Relaxed structures: amorphous Si0.6Y0.4O1.1N0.47 on 4H-SiC

The learned potential PET-MAD made the insulator by melting and quenching. DFT then relaxed each cell, the stacks only partly.

A periodic stack with two interfaces, and hydrogen caps where the channel is cut (C120H24N22O51Si144Y16), relaxed in r2SCAN:
377
Lattice="9.2284 5.328 0 -9.2284 5.328 0 0 0 45.6934" pbc="T T T"
Si 1.562 2.684 0.021
Si 4.597 2.686 0.032
Si 4.587 7.97 0.015
Si 3.063 5.325 0.126
Si 1.532 7.973 0.081
Si -0.004 10.629 0.145
C -4.635 4.442 0.542
C -3.083 7.115 0.54
C 0.007 1.786 0.58
C -1.566 4.436 0.62
C 1.505 4.448 0.645
C -0.033 7.098 0.577
C 6.134 7.109 0.601
C 3.074 1.784 0.652
C 4.613 4.448 0.661
C 7.674 4.436 0.694
C 3.07 7.099 0.699
C 1.541 9.749 0.665
Si -3.079 1.78 2.497
Si 0.002 1.785 2.503
Si 3.076 1.775 2.523
Si -4.613 4.439 2.477
Si -1.547 4.437 2.494
Si 1.527 4.438 2.53
Si 4.619 4.442 2.531
Si -3.075 7.104 2.482
Si -0.013 7.102 2.503
Si -1.546 9.762 2.542
Si 1.544 9.762 2.536
Si 3.08 7.103 2.557
C -1.538 0.888 3.142
C 1.538 0.888 3.142
C -6.152 3.552 3.142
C -3.076 3.552 3.142
C 0 3.552 3.142
C 3.076 3.552 3.142
C 6.152 3.552 3.142
C -4.614 6.216 3.142
C -1.538 6.216 3.142
C 1.538 6.216 3.142
C 4.614 6.216 3.142
C 0 8.88 3.142
Si -1.538 0.888 5.036
Si 1.538 0.888 5.036
Si -6.152 3.552 5.036
Si -3.076 3.552 5.036
Si 0 3.552 5.036
Si 3.076 3.552 5.036
Si 6.152 3.552 5.036
Si -4.614 6.216 5.036
Si -1.538 6.216 5.036
Si 1.538 6.216 5.036
Si 4.614 6.216 5.036
Si 0 8.88 5.036
C -3.076 1.776 5.666
C 0 1.776 5.666
C 3.076 1.776 5.666
C -7.69 4.44 5.666
C -4.614 4.44 5.666
C -1.538 4.44 5.666
C 1.538 4.44 5.666
C 4.614 4.44 5.666
C 7.69 4.44 5.666
C -3.076 7.104 5.666
C 0 7.104 5.666
C 3.076 7.104 5.666
Si -3.076 1.776 7.554
Si 0 1.776 7.554
Si 3.076 1.776 7.554
Si -7.69 4.44 7.554
Si -4.614 4.44 7.554
Si -1.538 4.44 7.554
Si 1.538 4.44 7.554
Si 4.614 4.44 7.554
Si 7.69 4.44 7.554
Si -3.076 7.104 7.554
Si 0 7.104 7.554
Si 3.076 7.104 7.554
C 0 0 8.178
C -4.614 2.664 8.178
C -1.538 2.664 8.178
C 1.538 2.664 8.178
C 4.614 2.664 8.178
C -6.152 5.328 8.178
C -3.076 5.328 8.178
C 0 5.328 8.178
C 3.076 5.328 8.178
C 6.152 5.328 8.178
C -1.538 7.992 8.178
C 1.538 7.992 8.178
Si 0 0 10.071
Si -4.614 2.664 10.071
Si -1.538 2.664 10.071
Si 1.538 2.664 10.071
Si 4.614 2.664 10.071
Si -6.152 5.328 10.071
Si -3.076 5.328 10.071
Si 0 5.328 10.071
Si 3.076 5.328 10.071
Si 6.152 5.328 10.071
Si -1.538 7.992 10.071
Si 1.538 7.992 10.071
C -3.076 1.776 10.702
C 0 1.776 10.702
C 3.076 1.776 10.702
C -7.69 4.44 10.702
C -4.614 4.44 10.702
C -1.538 4.44 10.702
C 1.538 4.44 10.702
C 4.614 4.44 10.702
C 7.69 4.44 10.702
C -3.076 7.104 10.702
C 0 7.104 10.702
C 3.076 7.104 10.702
H -3.076 1.776 11.772
H 0 1.776 11.772
H 3.076 1.776 11.772
H -7.69 4.44 11.772
H -4.614 4.44 11.772
H -1.538 4.44 11.772
H 1.538 4.44 11.772
H 4.614 4.44 11.772
H 7.69 4.44 11.772
H -3.076 7.104 11.772
H 0 7.104 11.772
H 3.076 7.104 11.772
H -3.076 1.776 15.632
H 0 1.776 15.632
H 3.076 1.776 15.632
H -7.69 4.44 15.632
H -4.614 4.44 15.632
H -1.538 4.44 15.632
H 1.538 4.44 15.632
H 4.614 4.44 15.632
H 7.69 4.44 15.632
H -3.076 7.104 15.632
H 0 7.104 15.632
H 3.076 7.104 15.632
C -3.076 1.776 16.702
C 0 1.776 16.702
C 3.076 1.776 16.702
C -7.69 4.44 16.702
C -4.614 4.44 16.702
C -1.538 4.44 16.702
C 1.538 4.44 16.702
C 4.614 4.44 16.702
C 7.69 4.44 16.702
C -3.076 7.104 16.702
C 0 7.104 16.702
C 3.076 7.104 16.702
Si 0 0 17.333
Si -4.614 2.664 17.333
Si -1.538 2.664 17.333
Si 1.538 2.664 17.333
Si 4.614 2.664 17.333
Si -6.152 5.328 17.333
Si -3.076 5.328 17.333
Si 0 5.328 17.333
Si 3.076 5.328 17.333
Si 6.152 5.328 17.333
Si -1.538 7.992 17.333
Si 1.538 7.992 17.333
C 0 0 19.227
C -4.614 2.664 19.227
C -1.538 2.664 19.227
C 1.538 2.664 19.227
C 4.614 2.664 19.227
C -6.152 5.328 19.227
C -3.076 5.328 19.227
C 0 5.328 19.227
C 3.076 5.328 19.227
C 6.152 5.328 19.227
C -1.538 7.992 19.227
C 1.538 7.992 19.227
Si -3.076 1.776 19.85
Si 0 1.776 19.85
Si 3.076 1.776 19.85
Si -7.69 4.44 19.85
Si -4.614 4.44 19.85
Si -1.538 4.44 19.85
Si 1.538 4.44 19.85
Si 4.614 4.44 19.85
Si 7.69 4.44 19.85
Si -3.076 7.104 19.85
Si 0 7.104 19.85
Si 3.076 7.104 19.85
C -3.076 1.776 21.738
C 0 1.776 21.738
C 3.076 1.776 21.738
C -7.69 4.44 21.738
C -4.614 4.44 21.738
C -1.538 4.44 21.738
C 1.538 4.44 21.738
C 4.614 4.44 21.738
C 7.69 4.44 21.738
C -3.076 7.104 21.738
C 0 7.104 21.738
C 3.076 7.104 21.738
Si -1.538 0.888 22.369
Si 1.538 0.888 22.369
Si -6.152 3.552 22.369
Si -3.076 3.552 22.369
Si 0 3.552 22.369
Si 3.076 3.552 22.369
Si 6.152 3.552 22.369
Si -4.614 6.216 22.369
Si -1.538 6.216 22.369
Si 1.538 6.216 22.369
Si 4.614 6.216 22.369
Si 0 8.88 22.369
C -1.538 0.888 24.262
C 1.538 0.888 24.262
C -6.152 3.552 24.262
C -3.076 3.552 24.262
C 0 3.552 24.262
C 3.076 3.552 24.262
C 6.152 3.552 24.262
C -4.614 6.216 24.262
C -1.538 6.216 24.262
C 1.538 6.216 24.262
C 4.614 6.216 24.262
C 0 8.88 24.262
Si 0.008 1.762 24.88
Si 3.074 1.782 24.903
Si -1.541 4.443 24.871
Si 1.559 4.441 24.928
Si 4.616 4.436 24.916
Si -4.614 4.457 24.876
Si -3.075 7.115 24.892
Si -0.008 7.095 24.911
Si 3.078 7.104 24.865
Si 6.151 7.094 24.868
Si -1.534 9.761 24.898
Si 1.541 9.759 24.885
C 0.014 1.738 26.749
C -1.543 4.426 26.736
C 3.1 7.132 26.727
C 6.144 7.083 26.742
C 3.071 1.788 26.794
C 4.633 4.437 26.823
C -4.601 4.496 26.762
C -3.071 7.135 26.756
C -0.007 7.068 26.833
C -1.521 9.747 26.788
C 1.554 9.73 26.756
C 1.605 4.455 26.903
Si -1.548 2.626 27.283
Si -4.593 2.723 27.278
Si 1.527 2.624 27.441
Si -6.167 5.337 27.378
Si -0.008 5.268 27.412
Si 6.186 5.311 27.42
Si -3.052 5.374 27.368
Si 1.556 7.952 27.389
Si 0.015 10.592 27.417
Si 3.199 5.436 27.463
Si -4.614 7.978 27.496
Si -1.544 7.985 27.462
O -1.472 2.606 28.902
O -4.621 2.877 28.886
O -0.091 4.894 29.038
O 6.271 5.298 29.027
O -6.376 5.466 29.01
O -2.976 5.625 28.986
O 1.581 7.747 28.995
O 3.556 5.778 29.134
N 1.282 2.453 29.245
N -4.569 7.887 29.208
N -1.641 7.99 29.238
N 0.16 10.412 29.151
Si -0.248 3.33 29.676
Si -7.731 6.031 29.756
Si -3.148 7.12 29.752
Si 4.287 7.122 30.013
Si -0.715 9.205 30.181
Y 3.205 3.832 30.611
Si 1.633 7.454 30.617
Si 6.209 5.389 30.689
O 5.656 6.939 30.853
O 1.439 5.889 31.024
O 3.192 7.765 31.016
N -0.673 3.648 31.201
O 4.944 4.633 31.299
N 7.675 4.877 31.286
O -7.415 5.901 31.339
O -3.008 6.619 31.303
N 0.34 8.333 31.266
Y -0.721 5.923 31.366
O 3.647 2.61 32.341
Y -5.065 5.77 32.378
Si -1.268 3.351 32.714
Y 0.218 10.364 32.665
O -2.793 3.699 33.047
O -0.768 1.905 33.299
O -0.34 4.589 33.447
O -5.77 4.143 33.577
Si 3.649 2.952 33.959
O 2.176 3.655 34.156
Y -4.222 2.703 34.443
O -5.558 6.716 34.449
O 4.851 3.769 34.627
Si 0.76 4.253 34.639
N -8.793 5.527 34.829
Si -0.635 1.495 34.961
Y -6.681 5.073 35.346
N 1.023 5.737 35.405
O 7.061 6.403 35.382
O -1.127 7.897 35.403
N -0.093 3.061 35.629
O 3.48 7.092 35.621
Y 6.639 4.153 35.811
N -4.065 4.182 36.082
Si -0.22 6.796 36.132
Si 2.27 6.419 36.392
N -1.227 5.499 36.695
Si -2.773 4.841 36.988
Si -0.498 3.927 37.052
N 1.071 7.466 37.141
N -6.584 4.435 37.528
O 2.928 5.335 37.506
Si -4.941 4.195 37.628
O -1.904 3.48 37.79
O 6.225 3.737 37.876
O 0.719 3.929 38.099
N -3.78 5.433 38.226
Si 1.385 8.827 38.19
O -4.534 2.94 38.583
Si 2.195 4.363 38.629
O 0.075 9.616 38.642
Y -4.009 7.504 39.089
N 3.09 3.045 39.219
O 1.996 8.118 39.647
Y 7.424 4.661 39.655
Y 3.962 6.759 39.821
Y -2.907 4.072 39.935
O 1.989 5.375 39.882
O 5.927 6.15 40.287
O -2.664 8.299 40.571
Si 2.537 2.632 40.751
O -3.691 5.877 40.929
O 0.95 2.74 41.122
Si 1.485 8.086 41.199
O -4.241 3.082 41.377
O -6.256 6.552 41.382
O 0.145 7.237 41.46
N -1.345 4.6 41.666
Y 0.82 4.983 41.673
O 3.117 3.807 41.88
N 8.133 5.232 41.887
O 2.664 6.971 41.907
O 1.859 9.471 41.876
Y -2.079 6.906 42.026
Y -5.033 4.908 42.339
Y 0.986 0.766 42.43
Y 6.388 6.851 42.35
Si -1.606 4.354 43.316
Si 7.77 4.605 43.391
Si 3.17 3.693 43.476
Si 2.961 6.949 43.514
N -2.973 5.304 43.84
N -1.569 2.765 43.895
O 1.815 2.864 44.037
O -0.189 5.179 44.004
N 3.036 5.322 44.049
N 6.342 5.289 43.99
O 4.335 7.75 44.011
O -1.503 8.295 43.957
O 4.433 2.862 44.069
O -6.357 5.461 44.06
O 1.7 7.748 44.149
O -0.068 10.464 44.213
Si -1.562 2.663 45.597
Si -3.085 5.328 45.559
Si -0.046 5.304 45.671
Si 6.156 5.331 45.666
Si -6.198 5.35 45.656
Si -1.548 8.04 45.652

A periodic stack with two interfaces, and hydrogen caps where the channel is cut (C120H24N22O51Si144Y16), relaxed in r2SCAN:
377
Lattice="9.2284 5.328 0 -9.2284 5.328 0 0 0 44.9754" pbc="T T T"
Si 1.522 2.637 0.042
Si -1.54 2.656 0.035
Si 0.002 5.293 0.007
Si 4.604 7.983 0.015
Si 0.021 10.616 0.032
Si -6.168 5.3 0.062
Si -3.117 5.306 0.057
Si -4.683 7.942 0.062
Si 1.524 7.948 0.051
C 4.625 4.444 0.488
C -0.061 7.091 0.526
C -1.558 4.442 0.636
C 1.54 4.434 0.645
C -3.109 7.082 0.623
C 3.075 7.082 0.606
C 6.142 7.102 0.604
C -1.524 9.729 0.611
C -0.025 1.733 0.655
C -4.631 4.42 0.683
C -6.191 7.069 0.682
C 1.538 9.733 0.681
Si -0.006 1.765 2.523
Si -4.62 4.436 2.544
Si -1.54 4.441 2.521
Si 1.543 4.442 2.507
Si 4.615 4.446 2.46
Si -6.162 7.095 2.543
Si -3.074 7.102 2.513
Si -0.018 7.101 2.481
Si 3.078 7.096 2.502
Si 6.151 7.101 2.509
Si -1.534 9.755 2.501
Si 1.541 9.764 2.542
C -1.538 0.888 3.142
C 1.538 0.888 3.142
C -6.152 3.552 3.142
C -3.076 3.552 3.142
C 0 3.552 3.142
C 3.076 3.552 3.142
C 6.152 3.552 3.142
C -4.614 6.216 3.142
C -1.538 6.216 3.142
C 1.538 6.216 3.142
C 4.614 6.216 3.142
C 0 8.88 3.142
Si -1.538 0.888 5.036
Si 1.538 0.888 5.036
Si -6.152 3.552 5.036
Si -3.076 3.552 5.036
Si 0 3.552 5.036
Si 3.076 3.552 5.036
Si 6.152 3.552 5.036
Si -4.614 6.216 5.036
Si -1.538 6.216 5.036
Si 1.538 6.216 5.036
Si 4.614 6.216 5.036
Si 0 8.88 5.036
C -3.076 1.776 5.666
C 0 1.776 5.666
C 3.076 1.776 5.666
C -7.69 4.44 5.666
C -4.614 4.44 5.666
C -1.538 4.44 5.666
C 1.538 4.44 5.666
C 4.614 4.44 5.666
C 7.69 4.44 5.666
C -3.076 7.104 5.666
C 0 7.104 5.666
C 3.076 7.104 5.666
Si -3.076 1.776 7.554
Si 0 1.776 7.554
Si 3.076 1.776 7.554
Si -7.69 4.44 7.554
Si -4.614 4.44 7.554
Si -1.538 4.44 7.554
Si 1.538 4.44 7.554
Si 4.614 4.44 7.554
Si 7.69 4.44 7.554
Si -3.076 7.104 7.554
Si 0 7.104 7.554
Si 3.076 7.104 7.554
C 0 0 8.178
C -4.614 2.664 8.178
C -1.538 2.664 8.178
C 1.538 2.664 8.178
C 4.614 2.664 8.178
C -6.152 5.328 8.178
C -3.076 5.328 8.178
C 0 5.328 8.178
C 3.076 5.328 8.178
C 6.152 5.328 8.178
C -1.538 7.992 8.178
C 1.538 7.992 8.178
Si 0 0 10.071
Si -4.614 2.664 10.071
Si -1.538 2.664 10.071
Si 1.538 2.664 10.071
Si 4.614 2.664 10.071
Si -6.152 5.328 10.071
Si -3.076 5.328 10.071
Si 0 5.328 10.071
Si 3.076 5.328 10.071
Si 6.152 5.328 10.071
Si -1.538 7.992 10.071
Si 1.538 7.992 10.071
C -3.076 1.776 10.702
C 0 1.776 10.702
C 3.076 1.776 10.702
C -7.69 4.44 10.702
C -4.614 4.44 10.702
C -1.538 4.44 10.702
C 1.538 4.44 10.702
C 4.614 4.44 10.702
C 7.69 4.44 10.702
C -3.076 7.104 10.702
C 0 7.104 10.702
C 3.076 7.104 10.702
H -3.076 1.776 11.772
H 0 1.776 11.772
H 3.076 1.776 11.772
H -7.69 4.44 11.772
H -4.614 4.44 11.772
H -1.538 4.44 11.772
H 1.538 4.44 11.772
H 4.614 4.44 11.772
H 7.69 4.44 11.772
H -3.076 7.104 11.772
H 0 7.104 11.772
H 3.076 7.104 11.772
H -3.076 1.776 15.632
H 0 1.776 15.632
H 3.076 1.776 15.632
H -7.69 4.44 15.632
H -4.614 4.44 15.632
H -1.538 4.44 15.632
H 1.538 4.44 15.632
H 4.614 4.44 15.632
H 7.69 4.44 15.632
H -3.076 7.104 15.632
H 0 7.104 15.632
H 3.076 7.104 15.632
C -3.076 1.776 16.702
C 0 1.776 16.702
C 3.076 1.776 16.702
C -7.69 4.44 16.702
C -4.614 4.44 16.702
C -1.538 4.44 16.702
C 1.538 4.44 16.702
C 4.614 4.44 16.702
C 7.69 4.44 16.702
C -3.076 7.104 16.702
C 0 7.104 16.702
C 3.076 7.104 16.702
Si 0 0 17.333
Si -4.614 2.664 17.333
Si -1.538 2.664 17.333
Si 1.538 2.664 17.333
Si 4.614 2.664 17.333
Si -6.152 5.328 17.333
Si -3.076 5.328 17.333
Si 0 5.328 17.333
Si 3.076 5.328 17.333
Si 6.152 5.328 17.333
Si -1.538 7.992 17.333
Si 1.538 7.992 17.333
C 0 0 19.227
C -4.614 2.664 19.227
C -1.538 2.664 19.227
C 1.538 2.664 19.227
C 4.614 2.664 19.227
C -6.152 5.328 19.227
C -3.076 5.328 19.227
C 0 5.328 19.227
C 3.076 5.328 19.227
C 6.152 5.328 19.227
C -1.538 7.992 19.227
C 1.538 7.992 19.227
Si -3.076 1.776 19.85
Si 0 1.776 19.85
Si 3.076 1.776 19.85
Si -7.69 4.44 19.85
Si -4.614 4.44 19.85
Si -1.538 4.44 19.85
Si 1.538 4.44 19.85
Si 4.614 4.44 19.85
Si 7.69 4.44 19.85
Si -3.076 7.104 19.85
Si 0 7.104 19.85
Si 3.076 7.104 19.85
C -3.076 1.776 21.738
C 0 1.776 21.738
C 3.076 1.776 21.738
C -7.69 4.44 21.738
C -4.614 4.44 21.738
C -1.538 4.44 21.738
C 1.538 4.44 21.738
C 4.614 4.44 21.738
C 7.69 4.44 21.738
C -3.076 7.104 21.738
C 0 7.104 21.738
C 3.076 7.104 21.738
Si -1.538 0.888 22.369
Si 1.538 0.888 22.369
Si -6.152 3.552 22.369
Si -3.076 3.552 22.369
Si 0 3.552 22.369
Si 3.076 3.552 22.369
Si 6.152 3.552 22.369
Si -4.614 6.216 22.369
Si -1.538 6.216 22.369
Si 1.538 6.216 22.369
Si 4.614 6.216 22.369
Si 0 8.88 22.369
C -1.538 0.888 24.262
C 1.538 0.888 24.262
C -6.152 3.552 24.262
C -3.076 3.552 24.262
C 0 3.552 24.262
C 3.076 3.552 24.262
C 6.152 3.552 24.262
C -4.614 6.216 24.262
C -1.538 6.216 24.262
C 1.538 6.216 24.262
C 4.614 6.216 24.262
C 0 8.88 24.262
Si -3.081 7.109 24.846
Si -3.08 1.781 24.912
Si 0.012 1.774 24.939
Si -4.614 4.437 24.881
Si -1.527 4.435 24.877
Si 1.542 4.445 24.867
Si 4.612 4.435 24.899
Si 7.697 4.446 24.881
Si -6.155 7.1 24.887
Si 0.013 7.111 24.901
Si 3.081 7.115 24.905
Si 1.53 9.77 24.906
C 1.568 4.48 26.728
C 7.699 4.46 26.746
C -3.074 7.115 26.692
C -3.074 1.792 26.821
C -1.501 4.444 26.76
C 4.61 4.431 26.825
C -7.702 4.458 26.791
C -4.595 4.459 26.751
C -6.151 7.101 26.78
C 0.031 7.132 26.825
C 3.1 7.149 26.795
C 0.044 1.798 26.895
Si -3.046 5.343 27.254
Si -1.55 8.001 27.322
Si 1.62 2.741 27.422
Si -6.147 5.32 27.377
Si 0.036 5.345 27.365
Si 6.158 5.335 27.357
Si 3.093 5.392 27.373
Si -4.61 7.938 27.407
Si -4.596 2.712 27.516
Si -1.531 2.679 27.452
Si 1.579 8.042 27.472
Si -0.009 10.64 27.535
O -2.894 5.511 28.895
O -6.185 5.171 29.011
O 6.225 5.204 29.021
O 0.261 5.3 29.015
O 2.968 5.464 29.047
N -1.785 8.044 29.025
O -1.575 2.751 29.07
N -4.573 7.601 29.136
O 1.774 8.204 29.134
N -4.68 2.891 29.216
N 1.901 3.077 29.159
N 8.975 5.186 29.256
Si -3.01 7.003 29.647
Si 1.636 4.744 29.71
Si -1.682 9.655 29.69
Si -6.091 3.67 29.775
Si 3.312 2.57 30.193
Y 0.051 2.031 30.497
Y -2.905 3.863 30.579
Y 5.279 5.553 31.104
O -2.858 6.504 31.16
O 2.39 1.783 31.275
O 4.045 3.64 31.254
N 7.209 4.229 31.311
O 1.571 4.787 31.299
N -6.291 3.964 31.423
O -0.961 3.711 31.495
Y 0.477 9.335 31.64
O -3.221 2.077 31.723
O 0.054 0.813 32.242
Y -0.354 5.473 32.565
O 0.491 7.453 32.629
Y -3.078 8.101 32.777
Si -5.539 4.01 32.912
Y 2.549 3.255 32.981
O -3.944 4.512 32.994
O 5.474 5.177 33.43
O 3.703 7.849 33.632
Y -3.203 2.201 33.821
O -2.155 6.332 33.764
O -4.934 7.752 33.838
Si -0.009 0.61 33.857
O 1.172 4.932 34.018
O 0.513 9.724 33.977
O -6.189 4.95 34.097
Si -3.028 5.117 34.32
O 1.078 1.815 34.361
O -2.038 3.889 34.547
N 7.727 6.118 34.547
Y 1.63 7.877 34.508
Si 6.515 4.994 34.728
O -2.574 8.743 34.974
O 2.625 3.704 35.62
Si 1.278 4.819 35.647
Si -5.877 5.08 35.734
N -4.059 5.408 35.753
Si 1.596 2.304 35.871
Y -4.534 7.9 35.933
O 5.623 5.661 35.989
N 0.366 3.483 36.339
N 1.333 6.366 36.31
O 2.955 8.927 36.304
N -6.51 6.514 36.407
O -2.67 3.366 37.244
Si -3.135 5.041 37.234
N -1.508 5.549 37.183
Si -1.014 3.894 37.265
Si 5.947 5.339 37.571
O 5.565 3.709 37.72
Y 2.944 7.013 37.798
Y -0.164 7.154 38.031
O 7.504 5.51 38.068
N 4.86 6.158 38.583
O -0.569 3.422 38.728
N -3.962 5.234 38.652
N 0.507 9.415 38.789
O 1.313 6.423 39.313
O 3.152 8.563 39.275
Y -3.739 2.931 39.359
Si 8.482 5.112 39.385
Si -7.274 4.268 39.652
O 0.046 1.172 39.933
Y 4.989 4.12 39.867
O -6.378 5.735 39.879
Si -4.69 5.715 40.047
Si -0.654 2.656 40.137
O 2.965 4.036 40.529
O -2.168 2.458 40.591
N 7.44 4.541 40.608
N -4.294 7.117 40.892
O -4.456 4.407 41.129
N 0.299 3.571 41.174
O 1.518 9.374 41.219
Y 2.371 2.18 41.419
Y 1.66 5.508 41.355
O 5.361 4.068 41.998
Si 6.998 4.425 42.209
Si -3.686 7.769 42.344
Si -4.625 4.392 42.748
Si 0.009 3.449 42.807
Si 1.578 9.577 42.781
N -2.104 8.157 43.097
O 2.87 5.472 43.231
N 1.394 2.65 43.349
O -4.553 2.877 43.34
N -6.174 5.054 43.251
O 0.011 5.07 43.321
O -1.376 2.819 43.388
O -3.384 5.273 43.375
O 6.753 5.572 43.36
O -4.875 7.603 43.434
O 1.505 8.063 43.377
O 0.279 10.408 43.355
Si 3.034 5.33 44.819
Si -1.654 7.993 44.824
Si 6.238 5.351 44.92
